Relaxed surfaces of NaBa4B3N6 (Im-3m)

Miller indices refer to the conventional cell with roughly a = 7.8 Å. A slab's termination, or an adsorbate's site, needn't be the most stable one. Unless it was free, the lattice is the bulk crystal's, which may come from another functional.

A (211) slab (12 B, 16 Ba, 24 N and 4 Na atoms), relaxed in PBEsol:
56
Lattice="6.7876 0 0 0 11.0842 0 0 0 29.7033" pbc="T T F"
Ba 1.164 8.388 8.302
B 4.319 7.785 8.74
N 3.29 6.943 8.935
N 5.422 8.54 8.868
N 1.408 10.604 9.357
Ba 5.681 10.986 9.952
Ba 5.683 5.791 10.221
B 2.32 11.004 10.243
Na 2.174 5.599 10.337
N 3.203 0.192 11.231
N 0.772 7.367 11.204
N 0.744 3.971 11.252
Ba 3.381 8.457 11.481
B 6.766 2.928 11.648
Ba 3.328 2.77 11.745
B 0.001 8.372 11.684
N 6 1.907 12.109
N 3.849 5.605 12.123
N 6.022 9.341 12.232
Ba 1.09 0.055 13.138
Na 4.566 0.071 13.199
B 4.585 5.617 13.263
Ba 1.219 5.678 13.377
N 3.042 1.972 14.223
N 3.016 9.336 14.201
N 5.316 5.634 14.396
Ba 5.731 2.86 14.843
B 2.248 8.428 14.836
B 2.277 2.886 14.867
Ba 5.582 8.402 14.86
N 5.996 0.092 15.307
N 1.509 3.794 15.502
N 1.483 7.514 15.481
Ba 3.306 0.136 16.326
B 6.728 0.075 16.44
Na 6.746 5.613 16.504
Ba 3.435 5.597 16.566
N 5.291 3.799 17.472
N 0.676 0.063 17.58
N 5.313 7.45 17.594
B 4.524 2.83 18.02
Ba 1.198 8.312 17.958
B 4.547 8.47 18.055
Ba 1.144 2.915 18.223
N 3.753 1.825 18.499
N 1.322 5.734 18.473
N 3.781 9.513 18.452
Na 2.351 0.057 19.366
Ba 5.63 0.249 19.482
B 2.205 5.462 19.46
Ba 5.632 5.444 19.752
N 3.117 5.062 20.346
N 1.235 1.401 20.768
N 5.891 2.998 20.835
B 0.206 2.243 20.963
Ba 3.361 2.846 21.401

A (100) slab (9 B, 12 Ba, 18 N and 3 Na atoms), relaxed in PBEsol:
42
Lattice="7.8377 0 0 0 7.8377 0 0 0 27.5565" pbc="T T F"
Ba 1.75 1.75 8.251
Ba 6.087 6.087 8.251
N 0 0 8.651
B 3.919 0 9.846
B 0 3.919 9.846
N 3.673 1.329 9.876
N 1.329 3.673 9.876
N 6.508 4.165 9.876
N 4.165 6.508 9.876
B 0 0 9.998
Na 3.919 3.919 9.975
N 0 0 11.341
Ba 5.923 1.915 11.536
Ba 1.915 5.923 11.536
Ba 1.997 1.997 12.057
Ba 5.84 5.84 12.057
N 3.919 3.919 12.427
Na 0 0 13.778
N 2.568 0 13.778
B 3.919 0 13.778
N 5.27 0 13.778
N 0 2.568 13.778
B 0 3.919 13.778
B 3.919 3.919 13.778
N 0 5.27 13.778
N 3.919 3.919 15.129
Ba 5.84 1.997 15.5
Ba 1.997 5.84 15.5
Ba 1.915 1.915 16.021
Ba 5.923 5.923 16.021
N 0 0 16.216
B 0 0 17.558
Na 3.919 3.919 17.582
B 3.919 0 17.711
N 4.165 1.329 17.681
N 6.508 3.673 17.681
B 0 3.919 17.711
N 1.329 4.165 17.681
N 3.673 6.508 17.681
N 0 0 18.906
Ba 6.087 1.75 19.306
Ba 1.75 6.087 19.306
